Relaxed point defects in YNb2O5N (P1)

Each is one defect in a periodic cell, named by the atoms that it adds and removes. Nearby atoms may have rearranged, and its site needn't be the most stable one. Unless it was free, the lattice is the bulk crystal's, which may come from another functional.

One O vacancy (N16Nb32O79Y16, charge +2), loosely relaxed in r2SCAN:
143
Lattice="-0.1206 -11.3003 0.0096 10.4336 -5.6861 0.0119 0.0152 0.0048 14.8895" pbc="T T T"
Y 5.128 -11.394 0.029
Y 10.358 -11.424 0.025
Y 7.677 -8.734 0.014
Y 2.465 -3.114 0.049
O 9.353 -15.25 1.207
O 1.539 -10.503 1.209
O 6.804 -10.523 1.226
O 4.167 -9.579 1.193
O 9.426 -9.591 1.209
O 1.607 -4.869 1.232
O 6.849 -4.875 1.215
O 4.24 -3.937 1.212
O 6.13 -13.201 1.281
O 3.563 -12.5 1.266
O 8.812 -12.529 1.271
O 6.186 -7.556 1.291
O 0.941 -7.545 1.288
O 3.622 -6.859 1.275
O 8.862 -6.869 1.27
O 1.002 -1.881 1.297
Nb 9.921 -13.988 2.442
Nb 4.735 -8.314 2.424
Nb 9.98 -8.317 2.438
Nb 4.807 -2.661 2.436
Nb 7.425 -11.791 2.515
Nb 2.167 -11.749 2.51
Nb 2.237 -6.117 2.539
Nb 7.472 -6.118 2.527
N 8.283 -13.543 3.53
O 5.678 -12.143 3.54
N 3.111 -7.87 3.538
N 8.338 -7.887 3.525
O 0.485 -6.465 3.546
N 3.164 -2.217 3.506
O 0.549 -0.798 3.55
O 5.733 -6.49 3.566
N 3.078 -10.691 3.804
N 8.317 -10.711 3.803
O 0.472 -9.281 3.793
O 5.706 -9.317 3.789
N 3.128 -5.056 3.835
N 8.387 -5.067 3.809
O 5.768 -3.663 3.789
O 0.532 -3.633 3.768
Nb 7.453 -8.964 4.819
Nb 2.203 -8.928 4.843
Nb 2.259 -3.255 4.822
Nb 7.394 -14.603 4.856
Nb 4.702 -11.143 4.905
Nb 9.936 -11.141 4.915
Nb 10.009 -5.49 4.948
Nb 4.757 -5.516 4.952
O 6.166 -10.393 6.037
O 0.95 -4.656 6.019
O 6.222 -4.739 6.031
O 8.8 -15.315 6.078
O 6.76 -13.341 6.112
O 4.129 -12.396 6.134
O 9.402 -12.402 6.149
O 0.925 -10.341 6.06
O 3.59 -9.685 6.088
O 8.826 -9.696 6.077
O 6.811 -7.708 6.104
O 1.603 -7.642 6.097
O 3.642 -4.015 6.078
O 1.625 -1.997 6.083
O 4.173 -6.742 6.224
O 9.412 -6.746 6.157
Y 5.198 -8.653 7.303
Y 2.385 -5.743 7.295
Y 7.635 -11.574 7.404
Y 2.388 -11.539 7.372
Y 10.354 -8.555 7.359
Y -0.073 -8.504 7.359
Y 7.613 -5.949 7.404
Y 5.19 -2.896 7.36
O 8.625 -13.388 8.632
O 3.447 -2.043 8.627
N 5.968 -12.501 8.728
O 8.6 -7.731 8.653
N 5.806 -6.885 8.685
N 0.972 -6.835 8.714
N 0.824 -1.157 8.668
O 9.009 -16.127 8.771
O 9.133 -10.495 8.818
O 3.869 -10.326 8.809
N 6.547 -9.774 8.78
O 3.856 -4.799 8.814
N 1.304 -4.053 8.782
N 6.562 -4.13 8.771
N 1.284 -9.697 8.85
Nb 7.878 -14.671 9.742
Nb 0.088 -11.197 9.771
Nb 5.467 -11.172 9.811
Nb 7.974 -9.054 9.787
Nb 0.296 -5.552 9.784
Nb 5.438 -5.523 9.799
Nb 2.733 -3.321 9.764
Nb 2.58 -9.441 10.149
O 7.176 -5.225 11.046
O 9.604 -14.995 11.081
O 1.84 -10.917 11.118
O 7.12 -10.867 11.077
O 9.667 -9.378 11.114
O 4.491 -9.288 11.071
O 1.922 -5.17 11.081
O 4.47 -3.663 11.08
O 7.093 -13.683 11.311
O 1.901 -8.011 11.302
O 7.155 -8.02 11.318
O 1.934 -2.342 11.34
O 4.475 -12.185 11.374
O 9.739 -12.201 11.372
O 9.804 -6.568 11.36
O 4.531 -6.509 11.381
Nb 5.397 -14.009 12.31
Nb 8.053 -11.831 12.42
Nb 0.118 -8.317 12.354
Nb 5.439 -8.309 12.376
Nb 2.849 -6.159 12.418
Nb 8.101 -6.19 12.388
Nb 0.205 -2.714 12.358
Nb 2.845 -11.985 12.547
O 9.138 -13.308 13.547
O 6.549 -12.559 13.504
O 3.971 -7.625 13.542
O 9.218 -7.65 13.535
O 1.361 -6.907 13.509
O 6.622 -6.9 13.52
O 3.924 -13.32 13.571
O 3.342 -10.585 13.622
O 8.606 -10.572 13.643
O 0.736 -9.589 13.57
O 5.985 -9.594 13.605
O 3.407 -4.902 13.644
O 8.658 -4.921 13.611
O 0.8 -3.957 13.611
O 6.044 -3.959 13.571
O 1.426 -1.285 13.572
Y 7.609 -14.401 14.898
Y 2.422 -8.714 14.884
Y 10.405 -5.759 14.897
Y 5.171 -5.747 14.896

One N vacancy (N15Nb32O80Y16, charge +3), loosely relaxed in r2SCAN:
143
Lattice="-0.1206 -11.3003 0.0096 10.4336 -5.6861 0.0119 0.0152 0.0048 14.8895" pbc="T T T"
Y 7.621 -14.39 0.021
Y 5.088 -11.387 0.034
Y 7.652 -8.744 0.02
Y 5.149 -5.759 0.025
Y 10.397 -5.731 0.043
Y 2.502 -3.082 0.027
O 9.366 -15.245 1.22
O 1.548 -10.504 1.223
O 6.794 -10.532 1.228
O 4.151 -9.589 1.216
O 9.416 -9.615 1.196
O 1.598 -4.866 1.209
O 6.858 -4.885 1.219
O 4.235 -3.941 1.207
O 6.123 -13.211 1.281
O 3.553 -12.533 1.257
O 8.802 -12.542 1.267
O 6.175 -7.576 1.298
O 0.934 -7.537 1.288
O 3.61 -6.872 1.287
O 8.872 -6.893 1.269
O 0.995 -1.895 1.257
Nb 9.989 -8.351 2.429
Nb 4.809 -2.665 2.428
Nb 9.932 -13.984 2.465
Nb 2.184 -11.759 2.519
Nb 7.422 -11.783 2.524
Nb 4.726 -8.33 2.456
Nb 7.484 -6.152 2.502
Nb 2.228 -6.111 2.514
N 8.283 -13.561 3.536
O 5.679 -12.162 3.548
N 8.355 -7.921 3.527
O 5.743 -6.518 3.541
N 3.181 -2.221 3.525
O 0.567 -0.845 3.512
N 3.097 -7.874 3.575
O 0.497 -6.487 3.557
N 3.061 -10.692 3.822
N 8.332 -10.74 3.819
O 0.466 -9.288 3.822
O 5.721 -9.323 3.787
N 3.155 -5.051 3.798
N 8.395 -5.083 3.781
O 0.544 -3.657 3.784
O 5.764 -3.693 3.79
Nb 7.374 -14.641 4.824
Nb 2.276 -3.305 4.814
Nb 4.701 -11.172 4.928
Nb 9.955 -11.173 4.941
Nb 7.458 -8.972 4.857
Nb 2.202 -8.933 4.881
Nb 10.014 -5.556 4.891
Nb 4.793 -5.509 4.896
O 0.903 -10.41 6.043
O 6.175 -10.426 6.005
O 6.226 -4.773 6.032
O 0.998 -4.739 6.04
O 8.742 -15.443 6.078
O 6.79 -13.396 6.128
O 3.583 -9.721 6.102
O 8.856 -9.729 6.088
O 6.805 -7.733 6.137
O 4.226 -6.774 6.143
O 9.456 -6.829 6.095
O 3.637 -4.098 6.109
O 1.675 -2.051 6.1
O 9.422 -12.453 6.166
O 4.158 -12.429 6.167
O 1.568 -7.709 6.235
Y 10.232 -14.386 7.282
Y 2.538 -5.856 7.298
Y -0.003 -2.923 7.33
Y 2.384 -11.574 7.389
Y 7.632 -11.608 7.374
Y 5.087 -8.587 7.357
Y 7.727 -5.964 7.383
Y 5.214 -2.962 7.372
O 8.727 -7.748 8.532
O 3.289 -7.664 8.639
O 3.428 -2.175 8.628
O 8.76 -13.362 8.656
N 6.495 -9.833 8.664
N 0.841 -1.165 8.715
O 9.041 -16.083 8.79
N 6.057 -12.606 8.788
O 3.856 -10.477 8.819
O 9.077 -10.445 8.814
N 1.226 -9.644 8.813
O 3.965 -4.884 8.821
N 1.322 -4.319 8.823
N 6.607 -4.2 8.762
N 6.226 -7.086 8.953
Nb 7.862 -14.599 9.744
Nb 7.665 -8.761 9.661
Nb 5.477 -11.217 9.781
Nb 0.166 -11.142 9.798
Nb 2.711 -9.022 9.778
Nb 5.544 -5.605 9.819
Nb 2.784 -3.422 9.812
Nb -0.035 -5.005 10.129
O 7.148 -10.78 11.033
O 9.698 -9.17 11.026
O 9.539 -14.941 11.08
O 1.861 -10.817 11.069
O 4.442 -9.33 11.103
O 7.111 -5.144 11.119
O 4.453 -3.708 11.068
O 1.818 -5.126 11.167
O 7.054 -13.647 11.323
O 9.743 -12.152 11.268
O 1.849 -7.956 11.257
O 1.977 -2.329 11.283
O 4.516 -12.173 11.353
O 7.114 -7.973 11.399
O 4.518 -6.515 11.369
O 9.751 -6.49 11.385
Nb 0.157 -8.322 12.316
Nb 5.332 -14.021 12.352
Nb 2.855 -11.795 12.355
Nb 7.963 -11.831 12.416
Nb 5.375 -8.346 12.396
Nb 2.834 -6.161 12.412
Nb 8.062 -6.141 12.433
Nb 0.281 -2.489 12.47
O 3.878 -13.303 13.494
O 9.138 -13.249 13.475
O 6.507 -12.531 13.504
O 1.346 -6.89 13.502
O 1.427 -1.193 13.496
O 3.359 -10.555 13.616
O 8.594 -10.559 13.586
O 0.724 -9.572 13.567
O 5.973 -9.604 13.628
O 3.944 -7.622 13.552
O 9.21 -7.604 13.571
O 6.607 -6.895 13.555
O 3.394 -4.905 13.637
O 0.763 -3.879 13.578
O 6.039 -3.941 13.606
O 8.651 -4.892 13.654
Y 10.343 -11.425 14.896
Y 2.416 -8.718 14.897

One N vacancy (N15Nb32O80Y16, charge -3, atomic moments summing to 1.8 μB), loosely relaxed in r2SCAN:
143
Lattice="-0.1206 -11.3003 0.0096 10.4336 -5.6861 0.0119 0.0152 0.0048 14.8895" pbc="T T T"
Y 7.597 -14.383 0.018
Y 5.19 -5.79 0.035
Y 5.083 -11.336 0.067
Y 2.463 -8.736 0.074
Y 7.637 -8.731 0.051
Y -0.014 -5.723 0.103
Y 2.464 -3.19 0.088
O 9.347 -15.259 1.194
O 1.523 -10.521 1.202
O 6.811 -10.538 1.229
O 9.405 -9.597 1.215
O 4.188 -9.531 1.248
O 3.622 -6.865 1.243
O 1.628 -4.906 1.247
O 6.874 -4.864 1.217
O 4.271 -3.949 1.229
O 6.108 -13.199 1.28
O 3.556 -12.514 1.263
O 8.783 -12.524 1.276
O 0.887 -7.565 1.265
O 6.224 -7.522 1.27
O 8.899 -6.883 1.262
O 1 -1.888 1.266
Nb 10.008 -8.345 2.444
Nb 4.801 -2.648 2.443
Nb 9.869 -13.985 2.458
Nb 2.183 -11.744 2.508
Nb 7.488 -6.162 2.488
Nb 7.395 -11.792 2.552
Nb 4.577 -8.16 2.588
Nb 2.285 -6.395 2.661
N 8.18 -13.615 3.485
O 5.629 -12.13 3.541
N 8.365 -7.925 3.507
O 5.781 -6.582 3.518
N 3.145 -2.213 3.51
O 0.564 -0.821 3.537
O 0.374 -6.519 3.562
N 3.068 -10.585 3.731
N 8.314 -10.744 3.828
O 0.465 -9.294 3.754
N 8.396 -5.107 3.812
O 5.719 -3.722 3.762
O 0.501 -3.63 3.831
O 5.703 -9.322 3.855
N 2.966 -5.071 3.905
Nb 2.272 -8.791 4.654
Nb 7.425 -8.966 4.816
Nb 4.638 -5.587 4.821
Nb 2.275 -3.279 4.844
Nb 7.348 -14.698 4.869
Nb 9.969 -11.135 4.944
Nb 4.687 -11.034 4.919
Nb 10.049 -5.485 4.929
O 0.94 -10.327 6.024
O 3.639 -9.583 5.993
O 1.617 -7.605 6.047
O 6.239 -4.771 5.977
O 8.797 -15.341 6.095
O 6.763 -13.373 6.094
O 9.374 -12.416 6.148
O 4.129 -12.342 6.117
O 6.187 -10.412 6.07
O 8.819 -9.706 6.097
O 6.835 -7.71 6.115
O 9.455 -6.748 6.141
O 0.96 -4.679 6.081
O 3.639 -4.025 6.082
O 1.621 -2.004 6.114
O 4.22 -6.725 6.225
Y -0.041 -8.508 7.282
Y 5.196 -2.927 7.323
Y 7.635 -11.579 7.393
Y 2.361 -11.529 7.375
Y 5.14 -8.555 7.365
Y 10.376 -8.57 7.358
Y 2.44 -5.885 7.377
Y 7.66 -5.914 7.364
O 8.611 -13.42 8.605
O 8.644 -7.758 8.624
O 3.399 -7.727 8.643
O 3.466 -2.074 8.599
N 5.974 -12.508 8.712
N 0.785 -6.817 8.701
N 6.032 -6.844 8.721
N 0.844 -1.17 8.703
O 9.011 -16.163 8.846
O 3.859 -10.453 8.79
O 9.098 -10.488 8.83
N 6.514 -9.758 8.8
N 1.262 -9.726 8.782
O 3.911 -4.797 8.812
N 1.319 -4.064 8.801
N 6.572 -4.098 8.771
Nb 7.889 -14.665 9.761
Nb 0.187 -11.158 9.8
Nb 5.441 -11.196 9.802
Nb 2.699 -9.01 9.771
Nb 7.95 -9.031 9.771
Nb 0.259 -5.516 9.808
Nb 5.498 -5.525 9.8
Nb 2.764 -3.338 9.756
O 9.614 -14.979 11.101
O 7.121 -10.868 11.089
O 1.887 -10.848 11.077
O 4.424 -9.33 11.09
O 9.672 -9.335 11.105
O 1.949 -5.193 11.076
O 7.18 -5.207 11.075
O 4.481 -3.666 11.094
O 7.067 -13.679 11.322
O 1.891 -8.006 11.316
O 7.141 -8.021 11.319
O 1.946 -2.351 11.317
O 4.482 -12.176 11.38
O 9.739 -12.188 11.389
O 4.555 -6.532 11.372
O 9.8 -6.545 11.38
Nb 5.412 -8.347 12.343
Nb 5.341 -13.99 12.372
Nb 2.792 -11.84 12.431
Nb 8.049 -11.839 12.444
Nb 0.164 -8.325 12.361
Nb 2.859 -6.185 12.418
Nb 8.105 -6.198 12.4
Nb 0.228 -2.683 12.361
O 3.884 -13.309 13.541
O 9.134 -13.33 13.535
O 6.54 -12.545 13.537
O 3.971 -7.654 13.53
O 9.214 -7.659 13.547
O 1.366 -6.887 13.515
O 6.615 -6.909 13.507
O 1.408 -1.234 13.506
O 3.349 -10.561 13.649
O 0.749 -9.58 13.603
O 5.991 -9.6 13.598
O 3.438 -4.931 13.639
O 8.656 -4.93 13.626
O 6.048 -3.953 13.606
O 0.81 -3.948 13.598
O 8.616 -10.581 13.654
Y 10.42 -5.767 14.886

One N vacancy (N15Nb32O80Y16, charge +1, atomic moments summing to 1.8 μB), loosely relaxed in r2SCAN:
143
Lattice="-0.1206 -11.3003 0.0096 10.4336 -5.6861 0.0119 0.0152 0.0048 14.8895" pbc="T T T"
Y 5.167 -5.768 0.019
O 9.364 -15.254 1.206
O 1.533 -10.522 1.211
O 6.791 -10.544 1.219
O 4.154 -9.599 1.217
O 9.411 -9.62 1.199
O 1.598 -4.878 1.215
O 6.859 -4.888 1.217
O 4.229 -3.94 1.209
O 6.128 -13.223 1.294
O 3.566 -12.515 1.276
O 8.811 -12.54 1.273
O 0.943 -7.556 1.293
O 6.186 -7.589 1.297
O 3.621 -6.874 1.291
O 8.879 -6.891 1.263
O 1.003 -1.909 1.267
Nb 9.924 -13.996 2.447
Nb 9.985 -8.352 2.423
Nb 4.729 -8.334 2.443
Nb 4.787 -2.662 2.425
Nb 2.179 -11.761 2.518
Nb 7.412 -11.789 2.515
Nb 7.487 -6.152 2.5
Nb 2.225 -6.122 2.513
N 8.284 -13.561 3.54
N 8.346 -7.919 3.524
O 5.737 -6.506 3.53
N 3.154 -2.233 3.525
O 0.556 -0.844 3.512
O 5.67 -12.155 3.557
N 3.095 -7.887 3.571
O 0.493 -6.49 3.556
N 3.057 -10.703 3.826
N 8.319 -10.739 3.809
O 0.463 -9.29 3.813
O 5.714 -9.32 3.793
N 3.145 -5.058 3.798
N 8.382 -5.079 3.783
O 0.53 -3.656 3.776
O 5.756 -3.676 3.792
Nb 7.359 -14.616 4.836
Nb 2.255 -3.309 4.828
Nb 4.704 -11.165 4.945
Nb 9.94 -11.184 4.933
Nb 7.454 -8.973 4.853
Nb 2.198 -8.939 4.879
Nb 10.005 -5.553 4.89
Nb 4.785 -5.502 4.891
O 0.897 -10.415 6.042
O 6.182 -10.428 6.019
O 0.999 -4.759 6
O 6.215 -4.755 6.027
O 8.738 -15.427 6.075
O 6.789 -13.378 6.142
O 3.587 -9.714 6.098
O 8.855 -9.726 6.078
O 6.797 -7.726 6.119
O 4.225 -6.773 6.127
O 9.448 -6.827 6.084
O 3.632 -4.091 6.105
O 1.643 -2.07 6.116
O 4.143 -12.43 6.167
O 9.412 -12.445 6.178
O 1.56 -7.717 6.227
Y 10.227 -14.378 7.293
Y 2.53 -5.854 7.31
Y 2.362 -11.601 7.409
Y 5.091 -8.579 7.368
Y 10.394 -8.649 7.398
Y 7.71 -5.936 7.37
Y 5.197 -2.946 7.399
Y 7.67 -11.566 7.461
O 8.684 -7.667 8.491
O 3.279 -7.676 8.629
O 3.4 -2.167 8.616
O 8.764 -13.347 8.663
N 6.461 -9.83 8.697
N 1.343 -4.396 8.75
N 0.819 -1.182 8.742
O 9.048 -16.066 8.777
N 6.059 -12.607 8.807
O 3.833 -10.487 8.816
O 9.053 -10.287 8.846
N 1.224 -9.653 8.798
O 3.981 -4.893 8.815
N 6.615 -4.178 8.754
N 6.175 -7.04 8.886
Nb 7.727 -8.781 9.634
Nb 7.861 -14.593 9.748
Nb 5.449 -11.22 9.791
Nb 0.158 -11.133 9.806
Nb 2.699 -9.028 9.779
Nb 5.56 -5.594 9.823
Nb 2.77 -3.45 9.808
Nb 0.1 -4.847 10.245
O 9.469 -9.038 10.967
O 9.56 -14.919 11.067
O 1.873 -10.797 11.061
O 7.07 -10.814 11.074
O 4.421 -9.331 11.1
O 7.178 -5.17 11.087
O 4.484 -3.687 11.069
O 1.946 -5.127 11.197
O 7.071 -13.655 11.332
O 9.745 -12.091 11.325
O 1.855 -7.944 11.252
O 2.02 -2.293 11.319
O 4.494 -12.175 11.374
O 7.082 -7.965 11.355
O 4.554 -6.524 11.387
O 9.81 -6.452 11.408
Nb 0.157 -8.298 12.316
Nb 5.339 -14.007 12.361
Nb 2.807 -11.815 12.37
Nb 8.005 -11.826 12.383
Nb 5.394 -8.361 12.374
Nb 2.879 -6.188 12.44
Nb 8.1 -6.184 12.438
Nb 0.294 -2.61 12.351
O 3.92 -13.278 13.544
O 9.159 -13.266 13.505
O 6.555 -12.568 13.525
O 0.726 -9.58 13.544
O 9.207 -7.628 13.534
O 1.375 -6.912 13.525
O 1.436 -1.241 13.505
O 3.343 -10.568 13.636
O 8.594 -10.558 13.596
O 5.98 -9.62 13.618
O 3.974 -7.648 13.57
O 6.615 -6.915 13.554
O 6.04 -3.958 13.6
O 0.771 -3.907 13.619
O 3.427 -4.918 13.668
O 8.644 -4.904 13.653
Y 7.628 -14.384 14.885
Y 5.109 -11.407 14.883
Y 10.351 -11.42 14.875
Y 2.418 -8.743 14.882
Y 7.686 -8.743 14.87
Y 10.418 -5.773 14.877
Y 2.497 -3.08 14.878

One N vacancy (N15Nb32O80Y16, charge -1, atomic moments summing to 1.8 μB), loosely relaxed in r2SCAN:
143
Lattice="-0.1206 -11.3003 0.0096 10.4336 -5.6861 0.0119 0.0152 0.0048 14.8895" pbc="T T T"
Y 7.591 -14.416 0.023
Y 10.409 -5.779 0.025
Y 2.483 -3.077 0.005
Y 7.627 -8.746 0.051
Y 5.134 -5.821 0.068
O 4.161 -9.564 1.097
O 9.345 -15.264 1.2
O 6.786 -10.555 1.222
O 1.534 -10.496 1.173
O 9.422 -9.612 1.216
O 0.908 -7.529 1.227
O 1.599 -4.885 1.21
O 6.845 -4.937 1.227
O 4.214 -3.937 1.247
O 6.116 -13.231 1.296
O 3.556 -12.499 1.255
O 8.786 -12.534 1.259
O 8.845 -6.916 1.262
O 1.005 -1.883 1.273
O 6.154 -7.632 1.383
O 3.612 -6.934 1.432
Nb 9.926 -13.982 2.416
Nb 10.027 -8.34 2.424
Nb 7.409 -11.793 2.541
Nb 2.232 -11.702 2.539
Nb 7.418 -6.232 2.512
Nb 2.192 -6.131 2.539
Nb 4.777 -2.632 2.454
Nb 4.561 -8.466 2.56
N 8.265 -13.581 3.499
O 5.668 -12.129 3.542
O 0.459 -6.511 3.548
N 3.137 -2.166 3.544
O 0.614 -0.789 3.541
N 3.266 -10.305 3.553
N 8.414 -7.9 3.565
O 5.68 -6.562 3.578
N 8.332 -10.736 3.828
O 0.378 -9.347 3.757
N 8.301 -5.132 3.83
O 0.543 -3.667 3.771
O 5.736 -3.666 3.793
O 5.766 -9.292 3.86
N 3.105 -5.127 3.851
Nb 7.387 -14.628 4.837
Nb 2.145 -8.94 4.813
Nb 9.969 -11.141 4.941
Nb 4.701 -11.027 4.895
Nb 7.493 -8.947 4.873
Nb 4.773 -5.512 4.934
Nb 9.972 -5.502 4.871
Nb 2.283 -3.28 4.867
O 0.992 -10.34 5.948
O 8.829 -15.316 6.048
O 6.209 -10.408 6.041
O 1.624 -7.587 6.038
O 0.995 -4.694 6.044
O 6.256 -4.747 6.034
O 6.772 -13.358 6.104
O 9.391 -12.409 6.15
O 4.119 -12.342 6.086
O 3.605 -9.674 6.073
O 8.872 -9.701 6.104
O 6.847 -7.7 6.138
O 3.677 -4.03 6.086
O 1.632 -2.018 6.102
O 4.229 -6.746 6.191
O 9.47 -6.728 6.172
Y -0.073 -8.512 7.324
Y 5.209 -2.886 7.34
Y 7.629 -11.575 7.404
Y 2.395 -11.527 7.376
Y 5.135 -8.572 7.375
Y 10.392 -8.556 7.386
Y 2.451 -5.882 7.402
Y 7.682 -5.922 7.411
O 8.603 -13.411 8.604
O 3.395 -7.725 8.63
O 8.65 -7.745 8.642
O 3.468 -2.069 8.597
N 5.979 -12.504 8.725
N 6.024 -6.853 8.732
N 0.779 -6.809 8.695
N 0.856 -1.166 8.705
O 9.027 -16.13 8.823
O 9.093 -10.473 8.829
O 3.858 -10.45 8.813
N 6.516 -9.759 8.795
N 1.264 -9.726 8.77
O 3.909 -4.798 8.824
N 1.328 -4.071 8.796
N 6.567 -4.105 8.782
Nb 7.881 -14.662 9.759
Nb 0.186 -11.158 9.798
Nb 5.438 -11.19 9.811
Nb 2.693 -9.003 9.766
Nb 7.938 -9.018 9.781
Nb 0.25 -5.506 9.801
Nb 5.494 -5.532 9.812
Nb 2.766 -3.332 9.756
O 9.595 -14.982 11.087
O 7.114 -10.863 11.085
O 1.875 -10.837 11.063
O 4.414 -9.316 11.104
O 9.66 -9.338 11.103
O 1.932 -5.185 11.084
O 7.173 -5.213 11.087
O 4.464 -3.677 11.105
O 7.067 -13.682 11.329
O 1.884 -8 11.316
O 7.122 -8.02 11.339
O 1.94 -2.348 11.312
O 4.483 -12.19 11.375
O 9.726 -12.191 11.381
O 4.541 -6.526 11.391
O 9.791 -6.536 11.386
Nb 0.151 -8.326 12.333
Nb 5.349 -14.018 12.371
Nb 8.033 -11.854 12.42
Nb 2.786 -11.842 12.396
Nb 5.398 -8.342 12.365
Nb 2.852 -6.166 12.419
Nb 8.093 -6.203 12.424
Nb 0.211 -2.675 12.351
O 3.906 -13.294 13.545
O 9.149 -13.312 13.546
O 6.55 -12.581 13.533
O 9.201 -7.669 13.543
O 1.36 -6.898 13.507
O 1.426 -1.251 13.518
O 3.344 -10.565 13.603
O 8.583 -10.584 13.642
O 0.714 -9.604 13.567
O 5.979 -9.613 13.598
O 3.973 -7.619 13.578
O 6.61 -6.92 13.562
O 8.647 -4.934 13.642
O 6.021 -3.979 13.62
O 0.798 -3.937 13.598
O 3.409 -4.925 13.674
Y 5.107 -11.395 14.887
Y 10.347 -11.426 14.889
Y 2.406 -8.755 14.861

One N vacancy (N15Nb32O80Y16, charge +2, atomic moments summing to 0.9 μB), loosely relaxed in r2SCAN:
143
Lattice="-0.1206 -11.3003 0.0096 10.4336 -5.6861 0.0119 0.0152 0.0048 14.8895" pbc="T T T"
Y 5.091 -11.398 0.021
Y 5.154 -5.765 0.018
O 9.369 -15.258 1.209
O 1.538 -10.522 1.211
O 6.796 -10.539 1.226
O 4.151 -9.594 1.22
O 9.418 -9.62 1.201
O 1.597 -4.875 1.207
O 6.855 -4.889 1.218
O 4.223 -3.939 1.204
O 6.125 -13.22 1.289
O 3.558 -12.524 1.268
O 8.806 -12.547 1.269
O 6.181 -7.584 1.301
O 0.939 -7.549 1.291
O 3.616 -6.873 1.292
O 8.875 -6.898 1.261
O 0.999 -1.908 1.256
Nb 9.99 -8.353 2.428
Nb 4.792 -2.665 2.422
Nb 9.927 -13.997 2.45
Nb 2.18 -11.76 2.518
Nb 7.418 -11.788 2.522
Nb 4.728 -8.33 2.45
Nb 7.486 -6.155 2.499
Nb 2.226 -6.114 2.516
N 8.284 -13.564 3.533
N 8.352 -7.922 3.525
O 5.741 -6.509 3.538
N 3.163 -2.228 3.528
O 0.559 -0.847 3.509
O 5.674 -12.156 3.552
N 3.096 -7.877 3.574
O 0.496 -6.486 3.559
N 3.059 -10.696 3.824
N 8.326 -10.742 3.818
O 0.466 -9.289 3.817
O 5.716 -9.32 3.794
N 3.148 -5.052 3.801
N 8.387 -5.081 3.78
O 0.535 -3.658 3.788
O 5.756 -3.68 3.791
Nb 7.366 -14.625 4.825
Nb 2.264 -3.302 4.829
Nb 4.707 -11.162 4.936
Nb 9.951 -11.172 4.939
Nb 7.455 -8.97 4.856
Nb 2.2 -8.932 4.88
Nb 10.009 -5.552 4.887
Nb 4.787 -5.503 4.894
O 0.9 -10.408 6.04
O 6.182 -10.425 6.017
O 6.219 -4.756 6.027
O 0.997 -4.743 6.041
O 8.742 -15.43 6.072
O 6.803 -13.378 6.133
O 3.587 -9.713 6.099
O 8.855 -9.722 6.084
O 6.8 -7.725 6.126
O 4.222 -6.765 6.144
O 9.453 -6.824 6.087
O 3.635 -4.092 6.112
O 1.657 -2.056 6.114
O 4.154 -12.426 6.164
O 9.422 -12.442 6.174
O 1.568 -7.709 6.232
Y 10.229 -14.376 7.288
Y 2.535 -5.851 7.314
Y 2.374 -11.578 7.392
Y 7.667 -11.574 7.433
Y 5.093 -8.584 7.366
Y 10.4 -8.619 7.383
Y 7.718 -5.938 7.373
Y 5.223 -2.947 7.374
O 8.702 -7.673 8.515
O 3.287 -7.666 8.639
O 3.437 -2.167 8.615
O 8.771 -13.341 8.664
N 6.48 -9.833 8.692
N 0.838 -1.165 8.725
O 9.047 -16.06 8.777
N 6.075 -12.614 8.807
O 3.846 -10.484 8.817
O 9.079 -10.308 8.838
N 1.228 -9.642 8.802
O 3.98 -4.878 8.821
N 1.332 -4.306 8.827
N 6.614 -4.187 8.757
N 6.201 -7.06 8.916
Nb 7.703 -8.758 9.648
Nb 7.858 -14.584 9.743
Nb 5.462 -11.225 9.787
Nb 0.162 -11.129 9.795
Nb 2.706 -9.026 9.779
Nb 5.566 -5.601 9.83
Nb 2.804 -3.432 9.794
Nb 0.017 -4.927 10.229
O 9.446 -9.118 11.016
O 9.551 -14.922 11.07
O 1.867 -10.812 11.061
O 7.085 -10.817 11.073
O 4.427 -9.338 11.105
O 7.16 -5.165 11.098
O 4.482 -3.703 11.067
O 1.912 -5.14 11.16
O 7.065 -13.657 11.339
O 9.747 -12.108 11.309
O 1.85 -7.958 11.257
O 2.021 -2.331 11.278
O 4.498 -12.181 11.361
O 7.075 -7.959 11.37
O 4.538 -6.524 11.38
O 9.789 -6.481 11.38
Nb 0.158 -8.32 12.321
Nb 0.285 -2.592 12.34
Nb 5.335 -14.015 12.36
Nb 2.823 -11.806 12.369
Nb 7.968 -11.83 12.415
Nb 5.38 -8.358 12.388
Nb 2.856 -6.182 12.423
Nb 8.091 -6.182 12.439
O 3.897 -13.294 13.519
O 9.148 -13.263 13.49
O 6.526 -12.555 13.525
O 9.213 -7.63 13.529
O 1.357 -6.906 13.512
O 1.424 -1.241 13.467
O 3.349 -10.564 13.63
O 8.587 -10.569 13.608
O 0.728 -9.589 13.553
O 5.979 -9.616 13.626
O 3.959 -7.637 13.566
O 6.613 -6.91 13.559
O 8.65 -4.906 13.65
O 6.039 -3.951 13.605
O 0.754 -3.909 13.562
O 3.408 -4.914 13.652
Y 7.632 -14.394 14.899
Y 10.345 -11.429 14.888
Y 2.416 -8.735 14.892
Y 7.685 -8.738 14.885
Y 10.419 -5.775 14.886
Y 2.496 -3.085 14.879
